Relaxed point defects in TeS2Se2Mg5 (I-4m2)

Each is one defect in a periodic cell, named by the atoms that it adds and removes. Nearby atoms may have rearranged, and its site needn't be the most stable one. Unless it was free, the lattice is the bulk crystal's, which may come from another functional.

One S vacancy (Mg45S17Se18Te9, charge +2), loosely relaxed in r2SCAN+rVV10:
89
Lattice="12.5968 0 0 0 12.5968 0 6.2984 6.2984 14.6655" pbc="T T T"
Te 12.599 4.192 0.023
Te 12.592 8.403 0.023
Te 12.594 12.596 0.007
Te 4.147 4.218 0.055
Te 8.453 4.225 0.054
Te 4.139 8.382 0.055
Te 8.455 8.382 0.054
Mg 4.143 2.069 1.786
Mg 8.457 2.072 1.789
Mg 12.599 2.087 1.767
Mg 4.209 6.3 1.84
Mg 8.385 6.301 1.844
Mg 12.597 6.297 1.762
Mg 4.142 10.528 1.785
Mg 8.452 10.531 1.788
Mg 12.596 10.509 1.767
S 6.299 2.078 3.026
S 6.296 10.519 3.024
S 2.083 2.072 3.101
S 10.518 2.073 3.103
S 2.089 6.297 3.085
S 6.296 6.298 3.1
S 10.509 6.299 3.085
S 2.081 10.524 3.099
S 10.515 10.525 3.1
Mg 2.087 4.195 4.381
Mg 6.298 4.173 4.356
Mg 10.51 4.196 4.383
Mg 2.087 8.402 4.379
Mg 6.296 8.425 4.354
Mg 10.507 8.403 4.381
Mg 2.095 12.596 4.426
Mg 6.298 12.596 4.374
Mg 10.499 12.597 4.427
Se 4.205 4.211 5.814
Se 8.391 4.211 5.814
Se 4.204 8.388 5.813
Se 8.388 8.389 5.813
Se 12.597 4.201 5.858
Se 12.596 8.398 5.856
Se 4.213 12.596 5.866
Se 8.382 12.597 5.867
Se 12.595 12.597 5.877
Mg 4.214 6.3 7.295
Mg 8.384 6.301 7.294
Mg 12.598 6.3 7.322
Mg 4.238 10.457 7.272
Mg 8.358 10.458 7.272
Mg 12.595 10.497 7.291
Mg 4.241 14.736 7.27
Mg 8.359 14.736 7.271
Mg 12.597 14.698 7.291
Se 6.3 6.299 8.784
Se 10.483 6.298 8.783
Se 14.711 6.298 8.783
Se 6.298 10.51 8.817
Se 10.485 10.47 8.768
Se 14.706 10.468 8.767
Se 6.299 14.684 8.817
Se 10.486 14.721 8.765
Se 14.71 14.722 8.765
Mg 9.934 12.597 9.913
Mg 15.262 12.595 9.91
Mg 10.428 8.384 10.247
Mg 14.762 8.383 10.247
Mg 10.426 16.807 10.243
Mg 14.762 16.808 10.243
Mg 6.297 8.384 10.257
Mg 6.299 12.597 10.302
Mg 6.298 16.81 10.256
S 12.595 8.392 11.47
S 12.594 16.79 11.468
S 8.382 8.39 11.589
S 16.808 8.39 11.588
S 8.384 16.804 11.588
S 16.806 16.805 11.586
S 8.34 12.598 11.668
S 16.854 12.598 11.667
Mg 12.592 6.291 12.647
Mg 8.377 6.299 12.916
Mg 16.812 6.299 12.915
Mg 8.376 10.446 12.931
Mg 16.821 10.447 12.929
Mg 8.372 14.749 12.931
Mg 16.82 14.749 12.927
Mg 12.6 9.406 13.633
Mg 12.59 15.749 13.616
Te 10.58 6.297 14.565
Te 14.608 6.299 14.565

One S vacancy (Mg45S17Se18Te9, charge -2), relaxed in r2SCAN+rVV10:
89
Lattice="12.5968 0 0 0 12.5968 0 6.2984 6.2984 14.6655" pbc="T T T"
Te 4.196 0.014 0.029
Te 8.406 12.578 0.02
Te 8.403 4.135 0.084
Te 4.186 8.462 0.167
Mg 4.236 2.205 1.647
Mg 8.358 10.389 1.642
Mg 12.609 2.11 1.735
Mg 4.201 6.281 1.736
Mg 8.391 6.305 1.693
Mg 12.593 6.306 1.705
Mg 12.581 10.475 1.718
Mg 8.415 2.071 1.799
Mg 4.178 10.542 1.842
S 2.136 2.135 3.033
S 10.46 10.457 3.024
S 6.284 2.106 3.08
S 10.531 2.082 3.099
S 2.084 6.276 3.069
S 6.31 6.289 3.09
S 10.495 6.314 3.055
S 2.046 10.525 3.11
S 6.326 10.503 3.092
Mg 2.094 4.198 4.398
Mg 6.277 4.198 4.402
Mg 10.5 4.207 4.378
Mg 2.089 8.391 4.373
Mg 6.326 8.393 4.387
Mg 10.494 8.393 4.392
Mg 2.093 12.639 4.378
Mg 6.307 12.604 4.386
Mg 10.497 12.556 4.365
Se 8.389 4.233 5.84
Se 4.208 8.359 5.82
Se 4.199 12.609 5.842
Se 8.405 12.585 5.847
Se 12.592 12.596 5.838
Se 4.176 4.156 5.901
Se 12.599 4.197 5.871
Se 8.42 8.437 5.904
Se 12.585 8.4 5.871
Mg 4.189 6.285 7.348
Mg 4.23 10.476 7.277
Mg 8.372 14.708 7.289
Mg 8.412 6.312 7.358
Mg 12.591 6.298 7.368
Mg 8.494 10.545 7.429
Mg 12.594 10.515 7.371
Mg 4.109 14.647 7.426
Mg 12.596 14.678 7.361
Se 14.749 10.471 8.71
Se 10.452 14.717 8.704
Se 6.297 6.294 8.818
Se 10.493 6.296 8.843
Se 14.701 6.289 8.829
Se 6.314 10.486 8.778
Se 6.283 14.698 8.786
Se 14.624 14.548 8.946
Se 10.568 10.656 8.957
Mg 6.294 8.409 10.29
Mg 10.525 8.443 10.286
Mg 14.665 8.457 10.285
Mg 6.286 12.588 10.269
Mg 10.533 16.71 10.305
Mg 6.309 16.778 10.296
Mg 14.672 16.754 10.293
Mg 14.526 12.33 10.578
Mg 10.643 12.896 10.616
S 8.401 8.386 11.587
S 12.59 8.376 11.601
S 16.788 8.41 11.589
S 8.325 12.55 11.583
S 16.837 12.618 11.582
S 8.407 16.781 11.596
S 12.611 16.849 11.606
S 16.797 16.798 11.587
Mg 12.897 10.743 12.565
Mg 12.221 14.509 12.6
Mg 8.416 6.283 12.903
Mg 12.598 6.314 12.919
Mg 16.782 6.307 12.897
Mg 8.436 10.497 12.92
Mg 16.705 10.541 12.897
Mg 8.571 14.632 12.88
Mg 16.759 14.682 12.92
Te 10.677 10.58 14.501
Te 14.507 14.619 14.487
Te 6.293 10.488 14.638
Te 6.331 14.699 14.608
Te 6.298 6.299 14.655

One Se vacancy (Mg45S18Se17Te9, charge -2), relaxed in r2SCAN+rVV10:
89
Lattice="12.5968 0 0 0 12.5968 0 6.2984 6.2984 14.6655" pbc="T T T"
Te 8.387 4.196 0.012
Te 8.387 8.387 0.002
Te 12.593 4.064 0.122
Te 12.593 8.523 0.12
Mg 12.592 6.295 1.722
Mg 4.242 10.488 1.746
Mg 4.234 2.102 1.763
Mg 8.404 2.088 1.787
Mg 4.176 6.297 1.777
Mg 8.418 6.296 1.781
Mg 8.398 10.495 1.773
Mg 12.609 1.789 1.981
Mg 12.608 10.8 1.994
S 6.311 2.092 3.103
S 2.201 2.186 3.087
S 10.434 2.165 3.119
S 2.079 6.295 3.104
S 6.297 6.295 3.087
S 10.512 6.294 3.112
S 2.214 10.399 3.073
S 10.422 10.421 3.108
S 6.311 10.498 3.095
Mg 14.201 12.584 4.198
Mg 11.075 12.587 4.275
Mg 2.083 4.206 4.426
Mg 6.301 4.194 4.411
Mg 10.517 4.204 4.434
Mg 2.086 8.387 4.419
Mg 6.304 8.399 4.405
Mg 10.514 8.388 4.427
Mg 6.303 12.591 4.453
Se 4.028 12.596 5.729
Se 8.559 12.597 5.747
Se 12.598 4.082 5.937
Se 4.208 4.209 5.889
Se 8.39 4.209 5.897
Se 4.21 8.382 5.883
Se 8.39 8.385 5.893
Se 12.599 8.536 5.927
Mg 12.567 10.987 7.179
Mg 12.562 14.24 7.192
Mg 12.594 6.312 7.289
Mg 4.156 10.557 7.268
Mg 8.427 10.561 7.283
Mg 4.152 14.631 7.275
Mg 8.426 14.63 7.29
Mg 4.205 6.298 7.357
Mg 8.389 6.299 7.368
Se 6.286 10.529 8.745
Se 10.508 6.305 8.814
Se 14.684 6.304 8.805
Se 10.507 10.532 8.783
Se 14.664 10.534 8.754
Se 6.283 14.668 8.751
Se 10.501 14.668 8.797
Se 14.662 14.663 8.765
Se 6.293 6.304 8.85
Mg 10.515 8.443 10.238
Mg 14.674 8.447 10.219
Mg 10.512 16.764 10.24
Mg 14.672 16.756 10.22
Mg 6.291 8.446 10.259
Mg 6.286 12.597 10.264
Mg 10.459 12.597 10.285
Mg 14.72 12.597 10.261
Mg 6.289 16.759 10.259
S 8.407 8.441 11.554
S 12.602 8.412 11.58
S 16.77 8.444 11.554
S 8.355 12.599 11.629
S 12.598 12.595 11.569
S 16.811 12.597 11.627
S 8.405 16.766 11.552
S 12.599 16.795 11.58
S 16.769 16.761 11.551
Mg 8.403 6.305 12.837
Mg 16.789 6.303 12.837
Mg 12.608 6.305 12.908
Mg 12.601 10.514 12.907
Mg 12.603 14.685 12.894
Mg 8.344 10.495 12.972
Mg 16.835 10.495 12.978
Mg 8.344 14.71 12.968
Mg 16.838 14.706 12.971
Te 6.301 6.286 14.526
Te 10.491 6.302 14.639
Te 10.509 14.68 14.649
Te 14.716 6.299 14.653
Te 10.505 10.504 14.658

One Se vacancy (Mg45S18Se17Te9, charge -1, atomic moments summing to 0.2 μB), relaxed in r2SCAN+rVV10:
89
Lattice="12.5968 0 0 0 12.5968 0 6.2984 6.2984 14.6655" pbc="T T T"
Te 12.591 4.146 0.046
Te 4.196 4.189 0.02
Te 8.396 4.186 0.027
Te 4.2 8.398 0.015
Te 8.394 8.404 0.025
Te 12.593 8.45 0.044
Mg 12.596 6.299 1.746
Mg 12.601 1.989 1.841
Mg 4.202 2.08 1.786
Mg 8.415 2.076 1.797
Mg 4.184 6.296 1.775
Mg 8.412 6.295 1.777
Mg 4.206 10.511 1.776
Mg 8.412 10.516 1.791
Mg 12.602 10.605 1.844
S 2.124 2.128 3.103
S 6.305 2.088 3.1
S 10.491 2.121 3.117
S 2.083 6.297 3.105
S 6.298 6.297 3.086
S 10.513 6.297 3.106
S 2.131 10.462 3.095
S 6.304 10.506 3.098
S 10.486 10.471 3.111
Mg 2.079 4.196 4.419
Mg 6.302 4.195 4.402
Mg 10.52 4.197 4.422
Mg 2.08 8.399 4.416
Mg 6.302 8.4 4.4
Mg 10.519 8.399 4.419
Mg 6.303 12.595 4.443
Mg 10.945 12.592 4.405
Mg 14.281 12.59 4.367
Se 4.049 12.597 5.754
Se 8.549 12.597 5.762
Se 12.597 4.092 5.924
Se 4.203 4.202 5.869
Se 8.397 4.201 5.875
Se 4.203 8.394 5.867
Se 8.397 8.396 5.873
Se 12.598 8.515 5.919
Mg 12.585 10.891 7.182
Mg 12.581 14.32 7.194
Mg 4.203 6.299 7.339
Mg 8.396 6.299 7.344
Mg 12.596 6.305 7.298
Mg 4.166 10.543 7.288
Mg 8.425 10.545 7.296
Mg 4.165 14.649 7.292
Mg 8.424 14.648 7.299
Se 6.297 6.3 8.826
Se 10.507 6.302 8.802
Se 14.688 6.301 8.798
Se 6.293 10.523 8.757
Se 10.524 10.527 8.769
Se 14.66 10.53 8.755
Se 6.292 14.672 8.761
Se 10.519 14.672 8.779
Se 14.661 14.665 8.763
Mg 10.519 8.431 10.233
Mg 14.672 8.434 10.224
Mg 10.517 16.771 10.236
Mg 14.671 16.766 10.226
Mg 6.294 8.431 10.253
Mg 6.292 12.596 10.269
Mg 10.488 12.596 10.269
Mg 14.696 12.595 10.262
Mg 6.294 16.768 10.254
S 8.409 8.424 11.555
S 12.598 8.411 11.585
S 16.776 8.424 11.556
S 8.386 12.598 11.603
S 12.595 12.596 11.599
S 16.794 12.598 11.602
S 8.407 16.779 11.557
S 12.598 16.79 11.586
S 16.776 16.777 11.555
Mg 8.407 6.303 12.866
Mg 12.601 6.303 12.908
Mg 16.787 6.302 12.867
Mg 8.384 10.495 12.936
Mg 12.596 10.502 12.931
Mg 16.798 10.496 12.938
Mg 8.385 14.704 12.934
Mg 12.598 14.694 12.924
Mg 16.799 14.703 12.935
Te 6.302 6.296 14.599
Te 10.493 6.299 14.654
Te 14.705 6.298 14.661

One Te vacancy (Mg45S18Se18Te8, charge -2), relaxed in r2SCAN+rVV10:
89
Lattice="12.5968 0 0 0 12.5968 0 6.2984 6.2984 14.6655" pbc="T T T"
Te 8.386 4.209 0
Te 8.385 8.39 0.001
Te 12.596 3.963 0.103
Te 12.596 8.636 0.102
Mg 12.596 6.298 1.648
Mg 12.594 1.479 1.712
Mg 4.18 2.056 1.711
Mg 8.413 2.056 1.713
Mg 4.183 10.543 1.709
Mg 8.412 10.542 1.711
Mg 12.595 11.117 1.715
Mg 4.201 6.299 1.755
Mg 8.394 6.299 1.758
S 6.296 2.073 3.033
S 2.084 6.299 3.043
S 10.512 6.299 3.045
S 6.297 10.525 3.032
S 2.14 2.131 3.057
S 10.454 2.13 3.059
S 6.297 6.3 3.09
S 2.144 10.463 3.055
S 10.453 10.464 3.056
Mg 2.087 4.193 4.348
Mg 10.505 4.193 4.349
Mg 2.089 8.403 4.349
Mg 10.504 8.404 4.349
Mg 2.041 12.595 4.275
Mg 10.549 12.595 4.274
Mg 6.296 4.171 4.37
Mg 6.297 8.429 4.371
Mg 6.297 12.598 4.399
Se 4.192 4.202 5.845
Se 8.399 4.203 5.845
Se 4.194 8.396 5.848
Se 8.399 8.395 5.848
Se 4.165 12.597 5.837
Se 8.427 12.598 5.839
Se 12.594 4.202 5.855
Se 12.594 8.399 5.853
Se 12.59 12.602 5.853
Mg 4.211 6.298 7.337
Mg 8.39 6.298 7.337
Mg 12.598 6.301 7.332
Mg 4.204 10.502 7.331
Mg 8.394 10.502 7.332
Mg 12.596 10.51 7.324
Mg 4.203 14.693 7.332
Mg 8.395 14.694 7.333
Mg 12.597 14.689 7.329
Se 6.301 6.293 8.809
Se 10.5 6.3 8.809
Se 14.697 6.299 8.808
Se 6.298 10.463 8.826
Se 10.501 10.493 8.816
Se 14.693 10.494 8.813
Se 6.299 14.727 8.826
Se 10.501 14.701 8.819
Se 14.694 14.701 8.817
Mg 10.49 8.389 10.315
Mg 14.7 8.39 10.313
Mg 6.297 12.596 10.264
Mg 10.467 12.596 10.292
Mg 14.723 12.597 10.291
Mg 10.491 16.807 10.316
Mg 14.7 16.807 10.315
Mg 6.297 8.339 10.389
Mg 6.297 16.85 10.391
S 8.429 8.443 11.606
S 12.595 8.385 11.618
S 16.76 8.446 11.605
S 8.37 12.597 11.63
S 12.595 12.598 11.574
S 16.82 12.598 11.629
S 8.429 16.752 11.606
S 12.595 16.812 11.619
S 16.761 16.752 11.606
Mg 17.411 6.299 12.95
Mg 12.596 10.501 12.907
Mg 12.597 14.695 12.906
Mg 7.78 6.296 12.951
Mg 12.597 6.3 13.015
Mg 8.352 10.482 12.952
Mg 16.837 10.483 12.952
Mg 8.353 14.712 12.952
Mg 16.835 14.713 12.952
Te 10.263 6.296 14.562
Te 14.928 6.298 14.563
Te 10.505 10.508 14.663
Te 10.504 14.688 14.663

One Mg vacancy (Mg44S18Se18Te9, charge -2), loosely relaxed in r2SCAN+rVV10:
89
Lattice="12.5968 0 0 0 12.5968 0 6.2984 6.2984 14.6655" pbc="T T T"
Te 4.199 8.396 0.004
Te 8.395 8.396 0.006
Te 12.592 8.396 0.033
Te 12.6 0.182 0.107
Te 12.599 4.016 0.108
Mg 12.599 6.178 1.672
Mg 4.189 6.267 1.741
Mg 8.413 6.266 1.742
Mg 4.188 10.527 1.739
Mg 8.412 10.526 1.742
Mg 12.597 10.616 1.672
Mg 4.183 2.1 1.764
Mg 8.423 2.097 1.766
S 2.214 2.098 3.09
S 6.302 2.098 3.065
S 10.393 2.096 3.091
S 2.1 6.291 3.063
S 6.301 6.291 3.069
S 10.501 6.291 3.064
S 2.1 10.5 3.062
S 6.299 10.501 3.068
S 10.5 10.499 3.065
Mg 2.101 4.131 4.322
Mg 10.5 4.13 4.322
Mg 2.083 8.396 4.341
Mg 10.514 8.395 4.343
Mg 2.101 12.661 4.322
Mg 10.498 12.66 4.323
Mg 6.302 4.18 4.388
Mg 6.3 8.397 4.373
Mg 6.301 12.612 4.388
Se 12.599 4.206 5.844
Se 4.191 8.396 5.842
Se 8.407 8.396 5.844
Se 12.598 12.588 5.844
Se 4.2 4.22 5.865
Se 8.401 4.219 5.866
Se 12.597 8.396 5.853
Se 4.2 12.574 5.865
Se 8.4 12.573 5.866
Mg 4.204 6.304 7.334
Mg 8.398 6.302 7.335
Mg 12.599 6.288 7.316
Mg 4.203 10.489 7.334
Mg 8.397 10.489 7.335
Mg 12.599 10.506 7.315
Mg 4.2 14.696 7.301
Mg 8.402 14.695 7.302
Mg 12.598 14.696 7.292
Se 6.3 6.309 8.823
Se 10.502 6.304 8.814
Se 14.697 6.304 8.812
Se 6.3 10.483 8.822
Se 10.502 10.488 8.812
Se 14.696 10.488 8.812
Se 6.3 14.695 8.796
Se 10.499 14.694 8.799
Se 14.698 14.694 8.797
Mg 6.299 8.397 10.329
Mg 10.479 8.397 10.308
Mg 14.717 8.397 10.307
Mg 6.299 12.6 10.283
Mg 10.481 12.595 10.279
Mg 14.712 12.596 10.278
Mg 6.299 16.79 10.284
Mg 10.482 16.794 10.28
Mg 14.712 16.794 10.278
S 8.398 8.398 11.609
S 12.598 8.398 11.581
S 16.796 8.398 11.609
S 8.392 12.601 11.598
S 12.597 12.609 11.571
S 16.801 12.6 11.596
S 8.392 16.793 11.598
S 12.597 16.784 11.571
S 16.801 16.794 11.597
Mg 12.598 6.29 12.909
Mg 12.599 10.505 12.909
Mg 8.374 14.697 12.933
Mg 12.596 14.696 12.921
Mg 16.815 14.697 12.93
Mg 8.29 6.293 12.996
Mg 16.906 6.292 12.997
Mg 8.288 10.505 12.995
Mg 16.906 10.505 12.995
Te 10.502 6.302 14.632
Te 14.692 6.298 14.634
Te 10.501 10.496 14.63
Te 14.694 10.493 14.634

One Mg vacancy (Mg44S18Se18Te9, charge -1, atomic moments summing to 0.6 μB), relaxed in r2SCAN+rVV10:
89
Lattice="12.5968 0 0 0 12.5968 0 6.2984 6.2984 14.6655" pbc="T T T"
Te 4.199 8.396 0.009
Te 8.395 8.396 0.011
Te 12.6 0.374 0.075
Te 12.598 3.825 0.078
Te 12.598 8.395 0.079
Mg 4.197 6.27 1.746
Mg 8.403 6.27 1.748
Mg 4.196 10.525 1.744
Mg 8.403 10.523 1.746
Mg 12.598 10.672 1.749
Mg 4.189 2.1 1.782
Mg 8.414 2.098 1.782
Mg 12.598 6.121 1.751
S 2.186 2.098 3.062
S 6.301 2.098 3.071
S 10.417 2.098 3.061
S 2.098 6.268 3.064
S 6.3 6.287 3.071
S 10.501 6.268 3.065
S 2.099 10.525 3.063
S 6.299 10.506 3.07
S 10.502 10.525 3.064
Mg 2.104 4.109 4.345
Mg 10.495 4.108 4.345
Mg 2.075 8.397 4.338
Mg 10.523 8.397 4.338
Mg 2.104 12.685 4.345
Mg 10.495 12.684 4.345
Mg 6.301 4.18 4.396
Mg 6.3 8.397 4.372
Mg 6.301 12.612 4.395
Se 4.184 8.398 5.827
Se 8.415 8.397 5.827
Se 4.2 4.209 5.865
Se 8.4 4.208 5.865
Se 12.597 4.19 5.852
Se 12.597 8.397 5.85
Se 4.2 12.585 5.865
Se 8.4 12.585 5.866
Se 12.597 12.604 5.851
Mg 4.196 6.303 7.318
Mg 8.406 6.302 7.318
Mg 12.599 6.279 7.312
Mg 4.195 10.491 7.319
Mg 8.406 10.491 7.319
Mg 12.599 10.514 7.311
Mg 4.202 14.695 7.316
Mg 8.4 14.695 7.317
Mg 12.599 14.695 7.329
Se 6.301 6.3 8.798
Se 10.501 6.293 8.809
Se 14.697 6.292 8.808
Se 6.301 10.491 8.798
Se 10.502 10.498 8.808
Se 14.696 10.499 8.808
Se 6.301 14.694 8.813
Se 10.488 14.693 8.826
Se 14.71 14.695 8.825
Mg 6.3 8.396 10.267
Mg 10.507 8.396 10.27
Mg 14.688 8.396 10.269
Mg 6.299 12.59 10.274
Mg 10.478 12.59 10.293
Mg 14.716 12.591 10.292
Mg 6.299 16.798 10.274
Mg 10.478 16.797 10.293
Mg 14.716 16.798 10.293
S 8.405 8.397 11.556
S 12.598 8.398 11.584
S 16.79 8.398 11.555
S 8.373 12.584 11.626
S 12.597 12.605 11.582
S 16.82 12.586 11.626
S 8.373 16.807 11.627
S 12.597 16.787 11.582
S 16.82 16.807 11.627
Mg 8.358 6.337 12.944
Mg 12.599 6.29 12.905
Mg 16.84 6.339 12.944
Mg 8.355 10.457 12.944
Mg 12.598 10.505 12.905
Mg 16.838 10.459 12.943
Mg 8.377 14.695 12.943
Mg 12.596 14.696 12.92
Mg 16.816 14.696 12.944
Te 10.502 6.306 14.64
Te 14.696 6.302 14.642
Te 10.498 10.491 14.639
Te 14.694 10.492 14.641

One interstitial S atom (Mg45S19Se18Te9, charge -2), relaxed in r2SCAN+rVV10:
91
Lattice="12.5968 0 0 0 12.5968 0 6.2984 6.2984 14.6655" pbc="T T T"
Te 8.394 4.244 0.041
Te 4.226 8.406 0.003
Te 12.57 8.404 0
Te 8.392 12.583 0.037
Mg 4.158 6.266 1.743
Mg 12.632 6.266 1.743
Mg 12.631 10.549 1.739
Mg 4.156 10.551 1.739
Mg 4.208 2.107 1.753
Mg 8.397 2.114 1.77
Mg 12.586 2.107 1.755
Mg 8.394 6.429 1.788
Mg 8.392 10.408 1.791
S 8.392 8.418 2.974
S 2.099 2.107 3.08
S 6.288 2.112 3.087
S 10.505 2.114 3.088
S 6.115 6.103 3.092
S 10.675 6.107 3.092
S 2.097 6.293 3.093
S 2.096 10.52 3.09
S 6.111 10.72 3.09
S 10.675 10.719 3.09
Mg 6.459 8.411 4.307
Mg 10.325 8.413 4.307
Mg 2.099 4.203 4.411
Mg 6.254 4.159 4.444
Mg 10.54 4.162 4.443
Mg 2.095 8.408 4.396
Mg 2.098 12.608 4.412
Mg 6.251 12.662 4.444
Mg 10.54 12.662 4.442
Se 4.244 8.408 5.807
Se 12.541 8.41 5.807
Se 4.16 4.168 5.936
Se 8.397 4.202 5.895
Se 12.633 4.17 5.935
Se 4.159 12.646 5.938
Se 8.396 12.616 5.893
Se 12.632 12.647 5.936
Se 8.389 8.411 6.208
Mg 4.198 6.333 7.303
Mg 12.598 6.335 7.302
Mg 4.198 10.481 7.307
Mg 12.599 10.482 7.306
Mg 8.397 14.706 7.344
Mg 8.397 6.273 7.427
Mg 8.397 10.546 7.428
Mg 4.168 14.706 7.431
Mg 12.624 14.707 7.429
Se 6.258 6.282 8.833
Se 10.537 6.282 8.831
Se 14.696 6.318 8.798
Se 6.259 10.526 8.836
Se 10.535 10.526 8.834
Se 14.696 10.499 8.802
Se 6.309 14.704 8.843
Se 10.485 14.703 8.844
Se 14.694 14.708 8.928
Mg 10.52 8.404 10.248
Mg 6.273 8.403 10.25
Mg 14.696 8.407 10.27
Mg 6.314 12.596 10.286
Mg 10.482 12.595 10.288
Mg 14.695 12.574 10.333
Mg 6.311 16.812 10.286
Mg 10.483 16.812 10.286
Mg 14.695 16.844 10.331
S 8.396 8.403 11.517
S 12.606 8.409 11.591
S 16.783 8.409 11.594
S 16.834 12.548 11.559
S 8.397 12.61 11.602
S 12.558 12.55 11.562
S 8.397 16.792 11.599
S 12.558 16.866 11.563
S 16.832 16.868 11.561
Mg 12.555 14.708 12.787
Mg 16.843 14.707 12.78
Mg 8.395 6.328 12.86
Mg 12.606 6.323 12.939
Mg 16.779 6.322 12.942
Mg 8.395 10.475 12.865
Mg 12.608 10.496 12.939
Mg 16.781 10.497 12.941
Mg 8.399 14.7 12.968
Te 14.701 14.716 14.289
Te 6.326 6.337 14.621
Te 10.464 6.335 14.621
Te 6.326 10.478 14.626
Te 10.467 10.479 14.625

One interstitial S atom (Mg45S19Se18Te9, charge -1, atomic moments summing to 0.6 μB), loosely relaxed in r2SCAN+rVV10:
91
Lattice="12.5968 0 0 0 12.5968 0 6.2984 6.2984 14.6655" pbc="T T T"
Te 8.396 0.013 0.021
Te 8.396 4.224 0.018
Te 4.19 8.408 0.04
Te 12.589 8.406 0.041
Mg 4.201 2.109 1.747
Mg 12.595 2.107 1.748
Mg 4.145 6.241 1.741
Mg 12.648 6.239 1.74
Mg 4.144 10.578 1.739
Mg 12.648 10.577 1.739
Mg 8.397 2.118 1.774
Mg 8.394 6.229 1.908
Mg 8.395 10.602 1.908
S 8.396 8.414 2.826
S 2.1 2.109 3.077
S 6.285 2.111 3.079
S 10.51 2.111 3.079
S 6.121 6.092 3.102
S 10.671 6.091 3.1
S 2.098 6.284 3.103
S 2.098 10.531 3.101
S 6.119 10.728 3.1
S 10.673 10.728 3.1
Mg 6.364 8.409 4.199
Mg 10.43 8.409 4.198
Mg 2.098 4.194 4.421
Mg 2.099 8.408 4.394
Mg 2.098 12.62 4.421
Mg 6.238 4.133 4.466
Mg 10.555 4.134 4.465
Mg 6.237 12.685 4.465
Mg 10.554 12.686 4.465
Se 4.25 8.408 5.796
Se 12.544 8.409 5.795
Se 4.156 4.17 5.944
Se 8.396 4.185 5.877
Se 12.637 4.171 5.945
Se 4.156 12.646 5.945
Se 8.396 12.626 5.877
Se 12.636 12.646 5.944
Se 8.401 8.405 5.96
Mg 4.201 6.337 7.306
Mg 8.397 6.293 7.345
Mg 12.594 6.338 7.306
Mg 4.202 10.479 7.307
Mg 8.397 10.516 7.343
Mg 12.594 10.479 7.306
Mg 4.168 14.706 7.437
Mg 8.396 14.704 7.363
Mg 12.625 14.706 7.436
Se 6.285 6.297 8.809
Se 10.509 6.297 8.809
Se 14.696 6.318 8.8
Se 6.286 10.514 8.809
Se 10.509 10.515 8.809
Se 14.696 10.495 8.8
Se 6.304 14.705 8.85
Se 10.489 14.705 8.85
Se 14.695 14.706 8.927
Mg 10.515 8.406 10.25
Mg 6.277 8.406 10.25
Mg 14.695 8.407 10.27
Mg 6.299 12.593 10.287
Mg 10.491 12.593 10.287
Mg 14.695 12.57 10.315
Mg 6.299 16.817 10.288
Mg 10.492 16.817 10.288
Mg 14.694 16.841 10.316
S 8.396 8.407 11.519
S 12.603 8.409 11.586
S 16.786 8.408 11.587
S 8.395 12.614 11.596
S 12.579 12.585 11.596
S 16.808 12.584 11.597
S 8.395 16.795 11.596
S 12.58 16.83 11.598
S 16.808 16.83 11.598
Mg 8.397 6.331 12.854
Mg 12.602 6.322 12.931
Mg 16.787 6.321 12.932
Mg 8.397 10.482 12.856
Mg 12.602 10.496 12.929
Mg 16.788 10.496 12.93
Mg 12.54 14.706 12.889
Mg 16.836 14.706 12.89
Mg 8.391 14.705 12.951
Te 14.687 14.728 14.531
Te 6.329 6.339 14.614
Te 10.465 6.338 14.615
Te 6.326 10.475 14.616
Te 10.468 10.477 14.618

One interstitial Se atom (Mg45S18Se19Te9, charge -2), loosely relaxed in r2SCAN+rVV10:
91
Lattice="12.5968 0 0 0 12.5968 0 6.2984 6.2984 14.6655" pbc="T T T"
Te 4.237 8.409 0.02
Te 12.573 8.406 0.004
Mg 4.146 6.258 1.747
Mg 8.396 6.345 1.723
Mg 12.637 6.259 1.737
Mg 8.386 10.481 1.741
Mg 4.152 10.563 1.744
Mg 12.638 10.555 1.738
Mg 4.21 2.111 1.754
Mg 8.397 2.113 1.776
Mg 12.591 2.111 1.753
Se 8.365 8.408 2.941
S 2.102 2.109 3.082
S 6.291 2.112 3.086
S 10.507 2.109 3.082
S 6.087 6.068 3.102
S 10.687 6.085 3.086
S 2.09 6.294 3.1
S 2.095 10.52 3.099
S 10.689 10.73 3.09
S 6.09 10.752 3.102
Mg 10.368 8.406 4.335
Mg 2.097 4.204 4.417
Mg 10.547 4.151 4.445
Mg 2.088 8.408 4.397
Mg 6.39 8.392 4.36
Mg 2.101 12.61 4.417
Mg 10.551 12.665 4.446
Mg 6.24 4.142 4.46
Mg 6.242 12.677 4.46
Se 4.213 8.407 5.842
Se 12.553 8.407 5.83
Se 8.399 4.196 5.889
Se 12.634 4.167 5.943
Se 8.401 12.619 5.888
Se 12.638 12.651 5.945
Se 4.15 4.163 5.954
Se 4.153 12.653 5.955
Se 8.386 8.406 6.223
Mg 4.186 6.32 7.328
Mg 12.603 6.324 7.318
Mg 4.189 10.494 7.327
Mg 12.604 10.491 7.318
Mg 8.402 14.706 7.339
Mg 8.4 6.262 7.424
Mg 8.399 10.549 7.419
Mg 12.631 14.708 7.44
Mg 4.161 14.707 7.454
Se 6.265 6.281 8.828
Se 10.534 6.279 8.83
Se 14.69 6.309 8.822
Se 6.267 10.532 8.829
Se 10.532 10.534 8.828
Se 14.692 10.508 8.822
Se 6.318 14.708 8.841
Se 10.484 14.707 8.841
Se 14.691 14.708 8.95
Mg 6.285 8.407 10.233
Mg 10.51 8.407 10.231
Mg 14.693 8.41 10.275
Mg 6.33 12.6 10.279
Mg 10.476 12.601 10.281
Mg 6.327 16.815 10.282
Mg 10.478 16.813 10.286
Mg 14.694 12.581 10.361
Mg 14.694 16.835 10.362
S 8.397 8.411 11.511
S 16.853 12.542 11.548
S 12.591 8.41 11.576
S 16.797 8.41 11.573
S 12.542 12.546 11.562
S 8.402 12.621 11.606
S 8.401 16.795 11.607
S 12.544 16.869 11.567
S 16.851 16.873 11.554
Mg 12.544 14.706 12.781
Mg 16.869 14.707 12.756
Mg 8.398 6.339 12.857
Mg 12.59 6.33 12.926
Mg 16.802 6.329 12.921
Mg 8.398 10.483 12.86
Mg 12.589 10.491 12.924
Mg 16.798 10.493 12.92
Mg 8.409 14.708 12.984
Te 14.717 14.702 14.228
Te 6.331 6.343 14.619
Te 10.463 6.341 14.621
Te 6.326 10.476 14.619
Te 10.465 10.48 14.624
Te 14.698 6.318 14.664
Te 14.694 10.499 14.661
